Relaxed structures from a DFT study of Si on In's site next to a vacancy of Ga in InGaAs2 (P-4m2)

They can include metastable forms and reference structures, such as a clean host or a free molecule. Learned potentials proposed many of the starting structures, and made any amorphous part.

A periodic cell (As128Ga63In63Si, charge -1, net moment 1 μB), relaxed in HSE06:
255
Lattice="-16.6389 0 11.8529 16.6389 0 11.8529 0 16.6389 -11.8529" pbc="T T T"
As 0.107 14.802 -10.322
As 2.114 16.417 -7.739
As -2.051 16.629 -7.53
In 0.145 12.501 -6.057
In -4.095 12.51 -5.984
In 0.007 8.335 -5.929
In -8.324 16.636 -5.918
As -4.143 10.428 -4.363
As 0.013 10.444 -4.379
As 4.157 10.418 -4.351
As 0.023 14.563 -4.401
As 4.154 14.56 -4.388
As -0.002 6.248 -4.333
As -8.34 14.561 -4.314
As -4.153 14.562 -4.347
As 8.324 14.56 -4.33
Ga 2.078 6.247 -2.964
Ga -2.082 6.259 -2.971
Ga -6.223 10.412 -2.982
Ga -2.057 10.421 -2.998
Ga 2.077 10.403 -2.989
Ga 6.225 10.403 -2.976
Ga -6.236 14.56 -2.972
Ga -2.044 14.563 -3.012
Ga 2.086 14.561 -3.013
Ga 6.212 14.559 -2.999
Ga 10.399 14.559 -2.96
Ga -10.425 14.559 -2.933
As -2.075 8.34 -1.611
As 2.078 8.327 -1.601
As -6.236 12.483 -1.599
As -2.069 12.492 -1.618
As 2.079 12.485 -1.617
As 6.232 12.485 -1.609
As -6.262 16.636 -1.593
As -2.078 16.632 -1.613
As 2.082 16.635 -1.615
As 6.246 16.633 -1.608
As -10.483 16.627 -1.546
In -0.011 4.105 -0.012
In 4.162 4.155 0.014
In -8.317 8.321 -0.002
In -4.153 8.326 -0.009
In 0 8.294 -0.006
In 4.158 8.322 -0.003
In 8.318 8.321 0.001
In -8.315 12.477 0.004
In -4.145 12.484 -0.015
In 0.008 12.471 -0.017
In 4.151 12.48 -0.015
In 8.305 12.482 -0.007
In 12.47 12.481 -0.004
In -8.354 16.634 0.006
In -4.16 16.637 -0.015
In 4.159 16.636 -0.017
In 12.496 16.636 0.024
Si 16.556 16.597 0.014
In -12.495 12.457 0.052
In -12.571 16.619 0.108
As -0.001 1.91 1.457
As -4.182 2.087 1.593
As 4.153 2.098 1.623
As -8.328 6.238 1.599
As -4.163 6.246 1.594
As -0.003 6.197 1.584
As 4.158 6.245 1.596
As 8.321 6.239 1.599
As -12.488 10.369 1.623
As -8.308 10.398 1.6
As -4.151 10.406 1.589
As 0.003 10.387 1.586
As 4.157 10.406 1.592
As 8.312 10.406 1.597
As 12.482 10.406 1.597
As -8.296 14.556 1.601
As -4.147 14.56 1.589
As 0.003 14.556 1.583
As 4.152 14.559 1.589
As 8.3 14.561 1.595
As 12.448 14.556 1.593
As -12.428 14.523 1.657
Ga 14.61 14.633 2.824
Ga -2.079 2.014 2.914
Ga 2.085 1.953 3.028
Ga -10.411 6.235 2.977
Ga -6.246 6.241 2.964
Ga -2.078 6.223 2.959
Ga 2.075 6.227 2.962
Ga 6.238 6.236 2.968
Ga 10.405 6.237 2.967
Ga -10.397 10.41 2.964
Ga -6.227 10.408 2.967
Ga -2.073 10.395 2.96
Ga 2.079 10.397 2.963
Ga 6.23 10.408 2.971
Ga 10.399 10.408 2.958
Ga -10.36 14.551 3.001
Ga -6.218 14.559 2.97
Ga -2.069 14.558 2.959
Ga 2.076 14.555 2.96
Ga 6.223 14.56 2.968
Ga 10.378 14.562 2.962
Ga -14.553 10.458 3.064
As -14.511 12.666 4.097
As -2.056 4.119 4.285
As 2.05 4.13 4.286
As -6.247 4.158 4.336
As 6.233 4.153 4.331
As -10.402 8.32 4.333
As -6.239 8.322 4.331
As -2.076 8.31 4.326
As 2.076 8.315 4.326
As 6.235 8.323 4.333
As 10.4 8.324 4.329
As -6.222 12.486 4.348
As -2.074 12.479 4.334
As 2.081 12.48 4.337
As 10.407 12.485 4.335
As 14.624 12.551 4.262
As 2.077 16.632 4.335
As 6.227 16.637 4.347
As -10.4 12.468 4.359
As 6.227 12.489 4.352
In 0.142 -0.002 5.813
In 4.036 0.016 5.849
In -12.595 12.471 5.841
In -4.134 0.001 5.907
In 8.312 0.001 5.928
In -4.138 4.14 5.899
In 0.004 4.143 5.921
In 4.129 4.134 5.904
In -8.328 4.151 5.938
In 8.314 4.157 5.923
In 12.49 4.154 5.939
In -12.489 8.325 5.928
In -8.324 8.318 5.925
In -4.157 8.317 5.924
In 0.001 8.317 5.928
In 4.154 8.32 5.929
In 8.319 8.324 5.925
In 12.49 8.334 5.913
In -8.319 12.475 5.931
In 0.002 12.473 5.934
In 8.323 12.486 5.932
In -0.001 16.636 5.932
In 4.146 16.634 5.948
In -12.501 4.137 5.96
In -4.141 12.494 5.951
In 4.143 12.498 5.961
As 0.008 2.047 7.488
As -8.343 2.07 7.541
As -4.161 2.075 7.515
As 4.158 2.063 7.507
As 8.325 2.081 7.524
As 12.499 2.07 7.548
As -12.479 6.238 7.525
As -8.319 6.237 7.524
As -4.15 6.226 7.505
As -0.001 6.232 7.514
As 4.149 6.226 7.505
As 8.317 6.241 7.516
As 12.478 6.251 7.513
As -8.319 10.394 7.525
As -4.159 10.397 7.523
As 0.001 10.395 7.529
As 4.153 10.4 7.532
As 8.319 10.405 7.525
As -0.003 14.558 7.534
As -12.529 2.051 7.577
As -4.132 14.582 7.56
As 4.113 14.58 7.58
Ga -10.429 2.066 8.921
Ga -6.244 2.076 8.888
Ga -2.064 2.07 8.867
Ga 2.078 2.082 8.871
Ga 6.23 2.077 8.878
Ga 10.4 2.085 8.893
Ga 14.584 2.101 8.917
Ga -10.4 6.238 8.894
Ga -6.232 6.233 8.882
Ga -2.076 6.239 8.888
Ga 2.077 6.24 8.889
Ga 6.231 6.234 8.879
Ga 10.398 6.248 8.884
Ga -6.244 10.394 8.89
Ga -2.082 10.395 8.895
Ga 2.076 10.402 8.912
Ga 6.236 10.398 8.899
Ga -2.047 14.548 8.941
Ga -14.622 2.072 8.957
Ga 2.024 14.545 8.969
As -2.074 4.152 10.247
As 10.404 8.33 10.248
As 10.429 0.004 10.259
As -14.56 4.172 10.271
As -10.402 4.159 10.266
As -6.237 4.157 10.257
As 2.076 4.158 10.253
As 6.234 4.156 10.252
As 10.392 4.168 10.257
As 14.548 4.184 10.259
As -10.4 8.323 10.256
As -6.235 8.313 10.258
As -2.073 8.318 10.263
As 2.079 8.316 10.265
As 6.238 8.311 10.256
As -6.247 12.476 10.256
As -2.074 12.464 10.275
As 2.058 12.465 10.307
As 6.227 12.476 10.281
As 1.882 16.634 10.428
In 0.005 0.001 11.836
In 8.327 -0.001 11.845
In -4.151 4.16 11.848
In 4.155 4.155 11.85
In -8.316 4.157 11.857
In 0 4.179 11.852
In 8.309 4.161 11.853
In 12.467 4.167 11.854
In -4.156 8.326 11.856
In 4.163 8.318 11.862
In 0.004 8.384 11.873
In -0.026 12.629 11.915
As -4.153 2.076 13.442
As 0.001 2.084 13.438
As 4.154 2.071 13.444
As 8.305 2.077 13.448
As -4.155 6.24 13.447
As 4.158 6.228 13.449
As 0.002 6.266 13.442
As -8.313 2.078 13.451
As 0.028 10.474 13.452
Ga -10.393 2.058 14.824
Ga -6.23 2.074 14.816
Ga -2.073 2.083 14.812
Ga 2.075 2.072 14.815
Ga 6.226 2.075 14.823
Ga 10.38 2.078 14.821
Ga 2.078 6.235 14.821
Ga -2.073 6.258 14.817
Ga -2.054 10.443 14.801
As -10.41 -0.001 16.212
As -6.232 0 16.194
As -2.076 0 16.184
As 10.396 0 16.191
As 2.079 4.147 16.186
As 6.222 4.147 16.205
As -6.232 4.153 16.191
As -2.079 4.165 16.181
As -2.071 8.346 16.172
As 2.079 8.304 16.181
In -4.152 0.001 17.787
In 0 4.17 17.778
As -0.007 2.084 19.376
As -1.962 0.027 22.213

A periodic cell (As128Ga63In63Si, charge -2), relaxed in HSE06:
255
Lattice="-16.6389 0 11.8529 16.6389 0 11.8529 0 16.6389 -11.8529" pbc="T T T"
As 0.108 14.8 -10.315
As 2.08 16.418 -7.71
As -2.052 16.628 -7.521
In -4.097 12.509 -5.983
In 0.136 12.47 -6.022
In 0.012 8.334 -5.927
In -8.321 16.637 -5.919
In 8.288 16.635 -5.946
As -4.141 10.426 -4.361
As 0.001 10.424 -4.35
As 4.157 10.423 -4.354
As 0.013 14.561 -4.393
As 4.153 14.559 -4.393
As -0.001 6.245 -4.331
As -8.33 14.561 -4.321
As -4.149 14.562 -4.344
As 8.32 14.56 -4.338
Ga 2.08 6.239 -2.959
Ga -2.081 6.253 -2.969
Ga -6.22 10.412 -2.983
Ga -2.065 10.408 -2.981
Ga 2.081 10.399 -2.985
Ga -6.23 14.56 -2.974
Ga -2.041 14.563 -3.006
Ga 2.083 14.56 -3.018
Ga 6.208 14.559 -3.005
Ga 10.394 14.559 -2.967
Ga -10.408 14.558 -2.932
As -2.081 8.328 -1.599
As 2.081 8.321 -1.597
As -6.232 12.481 -1.601
As -2.071 12.488 -1.611
As 2.081 12.484 -1.616
As 6.233 12.485 -1.611
As -10.477 16.631 -1.559
As -2.08 16.634 -1.608
As 2.083 16.635 -1.614
As 6.247 16.633 -1.609
In -0.006 4.097 -0.008
In 4.163 4.13 0.025
In -8.321 8.33 0.002
In -4.16 8.323 -0.001
In 0.001 8.29 -0.002
In 4.16 8.314 0.001
In 8.319 8.318 0.001
In -8.316 12.486 -0.004
In -4.146 12.484 -0.012
In 0.009 12.47 -0.016
In 4.153 12.479 -0.016
In 8.307 12.481 -0.009
In 12.478 12.483 -0.005
In -8.354 16.625 -0.002
In -4.162 16.637 -0.012
In 12.503 16.633 0.023
Si 16.574 16.591 0.012
In -12.44 12.592 0.108
In -12.508 16.498 0.152
As 0.005 1.903 1.459
As -4.178 2.084 1.592
As 4.156 2.059 1.603
As -8.329 6.241 1.6
As -4.163 6.242 1.598
As 0 6.193 1.586
As 4.16 6.235 1.596
As 8.321 6.237 1.6
As -12.49 10.414 1.608
As -8.318 10.406 1.6
As -4.155 10.405 1.593
As 0.003 10.386 1.588
As 4.158 10.403 1.592
As 8.312 10.405 1.596
As 12.485 10.407 1.597
As -8.295 14.556 1.599
As -4.144 14.56 1.592
As 0.007 14.555 1.584
As 4.154 14.559 1.588
As 8.301 14.56 1.594
As 12.451 14.556 1.595
As -12.65 14.528 1.813
Ga 14.615 14.632 2.83
Ga -2.073 2.006 2.916
Ga -10.45 14.551 2.866
Ga 2.099 1.937 3.028
Ga -10.413 6.238 2.98
Ga -6.247 6.241 2.966
Ga -2.075 6.221 2.961
Ga 2.079 6.223 2.967
Ga 6.237 6.234 2.97
Ga 10.405 6.237 2.969
Ga -10.416 10.42 2.966
Ga -6.238 10.411 2.965
Ga -2.076 10.395 2.962
Ga 2.08 10.397 2.965
Ga 6.231 10.408 2.972
Ga 10.402 10.408 2.957
Ga 14.589 10.45 2.95
Ga -6.225 14.559 2.958
Ga -2.067 14.558 2.957
Ga 2.078 14.555 2.961
Ga 6.224 14.56 2.968
Ga 10.38 14.561 2.96
Ga -14.545 10.472 3.07
As -14.556 12.66 4.135
As -2.052 4.116 4.286
As 2.055 4.125 4.284
As -6.244 4.158 4.335
As 6.233 4.152 4.33
As -10.404 8.322 4.333
As -6.241 8.324 4.332
As -2.074 8.31 4.329
As 2.078 8.315 4.328
As 6.236 8.322 4.334
As 10.402 8.324 4.328
As -10.412 12.494 4.325
As -6.229 12.489 4.347
As -2.075 12.479 4.336
As 2.082 12.48 4.339
As 10.406 12.484 4.333
As 14.623 12.55 4.274
As -10.418 16.613 4.324
As -6.238 16.636 4.34
As 2.079 16.632 4.338
As 6.226 16.637 4.347
As 6.225 12.489 4.353
In 0.136 0.017 5.84
In 4.04 0.011 5.83
In -12.595 12.474 5.823
In -4.135 0 5.908
In -4.134 4.14 5.899
In 0.011 4.141 5.921
In 4.13 4.133 5.906
In -8.325 4.152 5.936
In 8.311 4.155 5.925
In 12.489 4.152 5.939
In -12.489 8.326 5.93
In -8.328 8.321 5.926
In -4.158 8.319 5.923
In 0.003 8.322 5.933
In 4.155 8.323 5.933
In 8.322 8.324 5.925
In 12.494 8.334 5.913
In -8.346 12.481 5.909
In -4.149 12.495 5.947
In 0.001 12.474 5.937
In 8.325 12.485 5.931
In -0.001 16.634 5.935
In -12.5 4.133 5.964
In 4.144 12.501 5.968
In 4.147 16.63 5.954
As -8.337 2.074 7.536
As -4.158 2.076 7.516
As 0 2.06 7.509
As 4.158 2.056 7.503
As 8.322 2.073 7.518
As 12.499 2.068 7.548
As -12.479 6.237 7.527
As -8.319 6.238 7.524
As -4.149 6.227 7.506
As 0.001 6.233 7.515
As 4.15 6.227 7.507
As 8.316 6.24 7.518
As 12.478 6.249 7.514
As -8.323 10.403 7.518
As -4.158 10.399 7.524
As 0.008 10.4 7.536
As 4.157 10.402 7.535
As 8.323 10.401 7.522
As 0.002 14.558 7.536
As -12.526 2.05 7.58
As -4.132 14.581 7.56
As 4.117 14.58 7.586
Ga -10.42 2.058 8.919
Ga -6.24 2.076 8.886
Ga -2.068 2.078 8.88
Ga 2.082 2.085 8.874
Ga 6.228 2.078 8.875
Ga 10.397 2.082 8.889
Ga 14.587 2.094 8.918
Ga -10.401 6.232 8.898
Ga -6.233 6.232 8.883
Ga -2.075 6.243 8.89
Ga 2.079 6.248 8.894
Ga 6.23 6.24 8.884
Ga 10.397 6.248 8.886
Ga -10.416 10.401 8.874
Ga -6.247 10.397 8.885
Ga -2.079 10.401 8.896
Ga 2.085 10.422 8.927
Ga 6.243 10.407 8.902
Ga -2.043 14.547 8.94
Ga -14.615 2.053 8.972
Ga 2.025 14.547 8.986
As -6.258 -0.001 10.257
As 10.431 0.002 10.259
As -14.556 4.165 10.274
As -10.404 4.154 10.267
As -6.239 4.157 10.259
As -2.078 4.16 10.255
As 2.079 4.162 10.256
As 6.235 4.158 10.252
As 10.392 4.166 10.256
As 14.55 4.179 10.26
As -10.4 8.321 10.256
As -6.236 8.315 10.256
As -2.071 8.321 10.264
As 2.083 8.324 10.268
As 6.235 8.317 10.259
As 10.401 8.33 10.251
As -6.244 12.478 10.255
As -2.061 12.466 10.28
As 2.103 12.474 10.327
As 6.227 12.473 10.274
As 1.917 16.629 10.45
In 0.007 0.002 11.836
In 4.161 -0.001 11.836
In 8.328 -0.001 11.843
In -8.319 4.149 11.86
In -4.155 4.162 11.853
In 0.002 4.182 11.854
In 4.157 4.164 11.853
In 8.309 4.164 11.854
In 12.468 4.164 11.854
In -4.155 8.328 11.855
In 4.162 8.349 11.875
In 0.008 8.391 11.876
In 0.004 12.633 11.911
As -4.156 2.077 13.445
As 0.002 2.084 13.44
As 4.155 2.074 13.444
As 8.306 2.078 13.447
As 4.158 6.24 13.449
As 0.005 6.268 13.444
As -8.321 2.07 13.451
As -4.155 6.242 13.45
As 0.032 10.478 13.456
Ga -10.409 2.05 14.826
Ga -6.239 2.071 14.815
Ga -2.075 2.082 14.813
Ga 2.077 2.071 14.817
Ga 6.226 2.075 14.824
Ga 10.383 2.077 14.819
Ga 2.081 6.237 14.826
Ga -2.07 6.26 14.819
As -2.076 0 16.186
As 10.396 0 16.189
As 2.081 4.146 16.188
As 6.222 4.148 16.205
As -6.234 4.152 16.192
As -2.077 4.165 16.184
As -2.067 8.348 16.173
As 2.081 8.306 16.179
In -4.158 0 17.784
In 0.002 4.165 17.783
As 0 2.08 19.381
As -1.953 0.023 22.215

A periodic cell (As128Ga63In63Si, charge -1, net moment 1 μB), relaxed in DD-r2SCAN (8% exact exchange):
255
Lattice="-16.578 0 11.8196 16.578 0 11.8196 0 16.578 -11.8196" pbc="T T T"
As 0.101 14.744 -10.292
As 2.107 16.369 -7.713
As -2.044 16.568 -7.511
In -4.079 12.464 -5.965
In 0.142 12.455 -6.036
In 0.008 8.304 -5.911
In -8.292 16.575 -5.899
As 0.013 10.405 -4.36
As 0.022 14.51 -4.383
As 4.14 14.507 -4.372
As -0.001 6.226 -4.316
As -4.128 10.39 -4.346
As 4.143 10.38 -4.334
As -8.309 14.508 -4.296
As -4.138 14.508 -4.329
As 8.295 14.507 -4.313
Ga -2.074 6.236 -2.961
Ga 2.072 6.224 -2.954
Ga -6.2 10.374 -2.972
Ga -2.05 10.382 -2.988
Ga 2.071 10.366 -2.979
Ga 6.203 10.365 -2.966
Ga -6.214 14.507 -2.962
Ga -2.037 14.51 -3.002
Ga 2.079 14.507 -3.003
Ga 6.189 14.506 -2.99
Ga 10.361 14.506 -2.95
Ga -10.386 14.505 -2.922
As -2.067 8.309 -1.608
As 2.071 8.296 -1.599
As -6.212 12.437 -1.597
As -2.061 12.446 -1.615
As 2.072 12.44 -1.615
As 6.21 12.439 -1.607
As -6.238 16.575 -1.591
As -2.07 16.571 -1.611
As 2.075 16.573 -1.612
As 6.224 16.572 -1.606
As -10.445 16.565 -1.543
In -0.01 4.091 -0.009
In 4.148 4.139 0.016
In -4.156 4.151 0.003
In -8.286 8.291 0
In -4.138 8.296 -0.007
In 0 8.264 -0.004
In 4.143 8.292 -0.001
In 8.288 8.29 0.003
In -8.284 12.432 0.006
In -4.129 12.438 -0.013
In 0.008 12.425 -0.015
In 4.136 12.435 -0.014
In 8.275 12.436 -0.006
In 12.425 12.435 -0.002
Si 16.498 16.535 0.017
In -8.323 16.573 0.007
In -4.145 16.576 -0.013
In 4.145 16.575 -0.015
In 12.45 16.575 0.025
In -12.446 12.424 0.062
In -12.521 16.545 0.116
As 0 1.904 1.458
As -4.167 2.079 1.594
As 4.14 2.088 1.62
As -8.297 6.216 1.6
As -4.147 6.224 1.595
As -0.003 6.175 1.585
As 4.144 6.222 1.597
As 8.291 6.216 1.6
As -12.44 10.332 1.621
As 0.003 10.349 1.587
As -8.278 10.36 1.601
As -4.135 10.368 1.59
As 4.142 10.368 1.593
As 8.281 10.368 1.598
As 12.436 10.367 1.598
As -8.266 14.502 1.602
As -4.132 14.507 1.59
As 0.003 14.502 1.584
As 4.137 14.505 1.589
As 8.269 14.507 1.596
As 12.401 14.503 1.593
As -12.406 14.469 1.677
Ga 14.554 14.579 2.818
Ga -2.071 2.008 2.908
Ga 2.08 1.951 3.018
Ga -10.372 6.212 2.971
Ga -6.223 6.219 2.957
Ga -2.07 6.201 2.952
Ga 2.068 6.206 2.955
Ga 6.215 6.213 2.961
Ga 10.367 6.214 2.961
Ga -10.359 10.372 2.958
Ga -6.204 10.37 2.96
Ga -2.065 10.357 2.954
Ga 2.072 10.36 2.956
Ga 6.208 10.37 2.964
Ga 10.361 10.369 2.952
Ga -10.332 14.497 2.985
Ga -6.196 14.506 2.964
Ga -2.061 14.505 2.953
Ga 2.069 14.502 2.954
Ga 6.2 14.507 2.961
Ga 10.339 14.508 2.955
Ga -14.497 10.415 3.054
As -14.46 12.61 4.087
As 14.571 12.504 4.247
As -6.223 4.143 4.322
As -2.048 4.104 4.271
As 2.043 4.118 4.272
As 6.21 4.138 4.316
As -10.364 8.288 4.319
As -6.216 8.292 4.317
As -2.068 8.28 4.312
As 2.069 8.286 4.312
As 6.213 8.292 4.319
As 10.362 8.294 4.315
As -10.36 12.423 4.343
As -6.199 12.44 4.334
As -2.066 12.434 4.32
As 2.074 12.435 4.323
As 6.204 12.444 4.338
As 10.369 12.439 4.321
As -10.37 16.575 4.342
As 2.07 16.571 4.322
As 6.205 16.575 4.333
In 0.14 -0.001 5.8
In 4.025 0.018 5.834
In -12.546 12.425 5.824
In -4.119 0.001 5.892
In 8.282 0.001 5.912
In -12.455 4.121 5.945
In -8.297 4.135 5.923
In -4.122 4.125 5.883
In 0.004 4.128 5.905
In 4.114 4.119 5.889
In 8.284 4.142 5.908
In 12.444 4.139 5.924
In -12.442 8.294 5.913
In -8.293 8.287 5.91
In -4.142 8.287 5.908
In 0.001 8.287 5.913
In 4.139 8.29 5.914
In 8.289 8.294 5.91
In 12.445 8.303 5.898
In -8.289 12.429 5.916
In -4.125 12.449 5.936
In 0.003 12.428 5.92
In 8.294 12.44 5.917
In 4.129 12.453 5.947
In 0 16.575 5.918
In 4.132 16.572 5.933
As 0.008 2.04 7.473
As -8.313 2.062 7.526
As -4.146 2.067 7.499
As 4.144 2.056 7.492
As 8.295 2.073 7.508
As 12.453 2.063 7.532
As -12.432 6.214 7.509
As -8.288 6.214 7.508
As -4.134 6.203 7.489
As -0.001 6.209 7.498
As 4.135 6.204 7.489
As 8.287 6.218 7.5
As 12.433 6.228 7.497
As -8.288 10.356 7.509
As -4.144 10.359 7.507
As 0.002 10.358 7.514
As 4.139 10.362 7.516
As 8.288 10.367 7.51
As -4.116 14.528 7.545
As -0.002 14.505 7.52
As -12.483 2.043 7.562
As 4.098 14.526 7.565
Ga -2.057 2.062 8.844
Ga 2.071 2.074 8.848
Ga -14.567 2.063 8.935
Ga -10.391 2.058 8.899
Ga -6.221 2.069 8.865
Ga 6.208 2.07 8.855
Ga 10.362 2.078 8.869
Ga 14.531 2.093 8.894
Ga -10.361 6.215 8.871
Ga -6.208 6.21 8.859
Ga -2.068 6.216 8.865
Ga 2.07 6.217 8.865
Ga 6.209 6.211 8.855
Ga 10.36 6.225 8.86
Ga -6.221 10.355 8.867
Ga -2.074 10.357 8.871
Ga 2.07 10.364 8.89
Ga 6.213 10.36 8.877
Ga -2.039 14.495 8.918
Ga 2.018 14.492 8.948
As 10.39 0.005 10.228
As -10.363 4.144 10.235
As -6.214 4.142 10.227
As -2.066 4.137 10.216
As 2.069 4.143 10.222
As 6.212 4.141 10.221
As -14.506 4.157 10.24
As 10.355 4.153 10.226
As 14.495 4.169 10.228
As -10.361 8.292 10.225
As -6.212 8.282 10.227
As -2.065 8.286 10.232
As 2.073 8.285 10.234
As 6.216 8.28 10.225
As 10.367 8.299 10.218
As -6.224 12.43 10.225
As -2.066 12.417 10.244
As 2.056 12.419 10.277
As 6.204 12.43 10.252
As 1.88 16.572 10.399
In 0.006 0.001 11.804
In 8.297 -0.001 11.813
In -8.285 4.142 11.826
In -4.135 4.144 11.816
In 4.14 4.139 11.818
In 8.279 4.146 11.821
In 0.001 4.164 11.82
In -4.14 8.295 11.825
In 4.148 8.288 11.83
In 0.004 8.352 11.84
In -0.023 12.579 11.882
As -8.282 2.07 13.419
As -4.137 2.069 13.409
As 0.002 2.075 13.406
As 4.139 2.063 13.412
As 8.275 2.07 13.415
As -4.14 6.217 13.415
As 0.003 6.242 13.41
As 4.143 6.205 13.417
As 0.028 10.433 13.419
Ga -10.355 2.051 14.785
Ga -6.207 2.066 14.776
Ga -2.065 2.074 14.772
Ga 2.068 2.063 14.775
Ga 6.203 2.067 14.783
Ga 10.342 2.07 14.781
Ga -2.065 6.234 14.777
Ga 2.072 6.21 14.781
Ga -2.046 10.403 14.76
As -6.209 0 16.146
As -2.067 0 16.137
As 10.358 0 16.143
As -6.209 4.138 16.144
As -2.071 4.149 16.134
As 2.072 4.13 16.139
As -2.062 8.315 16.124
As 2.072 8.27 16.133
As 6.2 4.131 16.158
In -4.136 0.001 17.739
In 0.001 4.154 17.73
As -0.006 2.076 19.328
As -1.955 0.027 22.149
